Relaxed structures: MoTeSe on MoTeS

In the stack, the two sheets are strained by up to about 3% to share a cell.

The stack (Mo14S7Se7Te14), relaxed in r2SCAN+rVV10:
42
Lattice="8.966 0 0 -4.483 7.7648 0 0 0 24.2067" pbc="T T F"
Te 3.842 0.739 7.013
Te 0.641 1.848 7.013
Te 6.404 2.958 7.014
Te 3.202 4.067 7.013
Te 0 5.177 7.013
Te -3.202 6.286 7.013
Te 2.562 7.395 7.013
Mo -0.001 0 8.889
Mo 5.764 1.11 8.89
Mo 2.561 2.218 8.889
Mo -0.641 3.329 8.888
Mo 5.124 4.436 8.889
Mo 1.922 5.545 8.888
Mo -1.279 6.656 8.888
S 3.842 0.742 10.349
S 0.635 1.852 10.345
S 3.203 4.065 10.348
S -3.198 6.288 10.337
S 2.559 7.388 10.345
S 6.407 2.959 10.351
S 0.002 5.178 10.351
Se 7.356 0.545 13.738
Se 1.597 1.648 13.737
Se 4.791 2.757 13.731
Se -0.972 3.866 13.732
Se 2.229 4.98 13.733
Se 5.43 6.084 13.745
Se -0.33 7.193 13.734
Mo 0.31 0.171 15.355
Mo 3.513 1.278 15.355
Mo 6.714 2.39 15.355
Mo 0.95 3.498 15.353
Mo 4.151 4.606 15.355
Mo -1.611 5.715 15.354
Mo 1.591 6.826 15.354
Te 7.355 0.54 17.22
Te 1.591 1.649 17.22
Te 4.793 2.758 17.22
Te -0.971 3.868 17.219
Te 2.231 4.977 17.219
Te 5.433 6.086 17.22
Te -0.33 7.195 17.219
